Relaxed surfaces of SnSbZr2Ni2 (P-4m2)

Miller indices refer to the conventional cell with roughly a = 4.3 Å, c = 6.1 Å. A slab's termination, or an adsorbate's site, needn't be the most stable one. Unless it was free, the lattice is the bulk crystal's, which may come from another functional.

A (101) slab (6 Ni, 3 Sb, 3 Sn and 6 Zr atoms), relaxed in RPBE with the first 6 atoms held:
18
Lattice="4.3776 0 0 0 7.5803 0 0 0 23.9346" pbc="T T F"
Sb 2.189 1.262 11.074
Sn 0 5.052 11.074
Ni 0 2.506 11.954
Ni 2.189 6.335 11.981
Zr 2.189 3.788 12.861
Zr 0 7.578 12.861
Sb 2.189 3.762 7.447
Sn 0 0.003 7.7
Ni 0 5.042 8.406
Ni 2.189 1.255 8.464
Zr 0 2.579 9.247
Zr 2.189 6.252 9.243
Sn 0 2.527 14.635
Sb 2.189 6.314 14.658
Ni 2.189 3.801 15.596
Ni 0 7.566 15.588
Zr 2.189 1.276 16.293
Zr 0 5.038 16.322

A (101) slab with C added as an adsorbate (1 C, 12 Ni, 6 Sb, 6 Sn and 12 Zr atoms), relaxed in RPBE with the first 24 atoms held:
37
Lattice="4.3776 7.5803 0 -4.3776 7.5803 0 0 0 23.9346" pbc="T T F"
Sb -2.189 11.343 6.197
Sb 2.189 11.343 6.197
Sn 0 0.003 6.45
Sn 0 7.583 6.45
Ni 0 5.042 7.156
Ni -2.189 8.835 7.214
Ni 2.189 8.835 7.214
Ni 0 12.623 7.156
Zr 0 2.579 7.997
Zr -2.189 6.252 7.993
Zr 2.189 6.252 7.993
Zr 0 10.16 7.997
Sn 0 5.052 9.824
Sb -2.189 8.842 9.824
Sb 2.189 8.842 9.824
Sn 0 12.633 9.824
Ni 0 2.506 10.704
Ni -2.189 6.335 10.731
Ni 2.189 6.335 10.731
Ni 0 10.086 10.704
Zr 0 7.578 11.611
Zr -2.189 11.369 11.611
Zr 2.189 11.369 11.611
Zr 0 15.159 11.611
Sn -0.053 2.501 13.407
Sb 2.189 6.373 13.425
Sn 0.053 10.081 13.407
Sb -2.189 6.312 13.651
Ni 2.189 3.813 13.997
Ni 0.052 7.586 14.385
Ni 4.326 7.586 14.385
Ni 2.189 11.329 14.418
Zr 2.189 8.859 15.177
Zr -2.189 9.225 15.326
Zr 0.319 4.845 15.358
Zr -0.319 12.426 15.358
C -2.189 11.356 16.065

A (101) slab with C added as an adsorbate (1 C, 12 Ni, 6 Sb, 6 Sn and 12 Zr atoms), relaxed in RPBE with the first 24 atoms held:
37
Lattice="4.3776 7.5803 0 -4.3776 7.5803 0 0 0 23.9346" pbc="T T F"
Sb -2.189 11.343 6.197
Sb 2.189 11.343 6.197
Sn 0 0.003 6.45
Sn 0 7.583 6.45
Ni 0 5.042 7.156
Ni -2.189 8.835 7.214
Ni 2.189 8.835 7.214
Ni 0 12.623 7.156
Zr 0 2.579 7.997
Zr -2.189 6.252 7.993
Zr 2.189 6.252 7.993
Zr 0 10.16 7.997
Sn 0 5.052 9.824
Sb -2.189 8.842 9.824
Sb 2.189 8.842 9.824
Sn 0 12.633 9.824
Ni 0 2.506 10.704
Ni -2.189 6.335 10.731
Ni 2.189 6.335 10.731
Ni 0 10.086 10.704
Zr 0 7.578 11.611
Zr -2.189 11.369 11.611
Zr 2.189 11.369 11.611
Zr 0 15.159 11.611
Sn 0 10.121 13.26
Sn 0 2.429 13.547
Sb -2.262 6.36 13.531
Sb 2.262 6.36 13.531
Ni -2.186 3.817 14.223
Ni 2.186 3.817 14.223
Ni 0 7.555 14.201
Ni 0 15.128 14.257
Zr 0 5.039 14.979
Zr -1.662 9.163 15.501
Zr 1.663 9.163 15.501
Zr 0 11.997 15.557
C 0 10.086 16.457

A (101) slab (12 Ni, 6 Sb, 6 Sn and 12 Zr atoms), relaxed in RPBE with the first 24 atoms held:
36
Lattice="4.3776 7.5803 0 -4.3776 7.5803 0 0 0 23.9346" pbc="T T F"
Sb -2.189 11.343 6.197
Sb 2.189 11.343 6.197
Sn 0 0.003 6.45
Sn 0 7.583 6.45
Ni 0 5.042 7.156
Ni -2.189 8.835 7.214
Ni 2.189 8.835 7.214
Ni 0 12.623 7.156
Zr 0 2.579 7.997
Zr -2.189 6.252 7.993
Zr 2.189 6.252 7.993
Zr 0 10.16 7.997
Sn 0 5.052 9.824
Sb -2.189 8.842 9.824
Sb 2.189 8.842 9.824
Sn 0 12.633 9.824
Ni 0 2.506 10.704
Ni -2.189 6.335 10.731
Ni 2.189 6.335 10.731
Ni 0 10.086 10.704
Zr 0 7.578 11.611
Zr -2.189 11.369 11.611
Zr 2.189 11.369 11.611
Zr 0 15.159 11.611
Sn 0 2.527 13.385
Sb -2.189 6.313 13.41
Sb 2.189 6.313 13.41
Sn 0 10.107 13.385
Ni -2.189 3.802 14.347
Ni 2.189 3.802 14.347
Ni 0 7.565 14.339
Ni 0 15.145 14.339
Zr -2.189 8.857 15.047
Zr 2.189 8.856 15.047
Zr 0.001 5.037 15.077
Zr -0.001 12.617 15.077
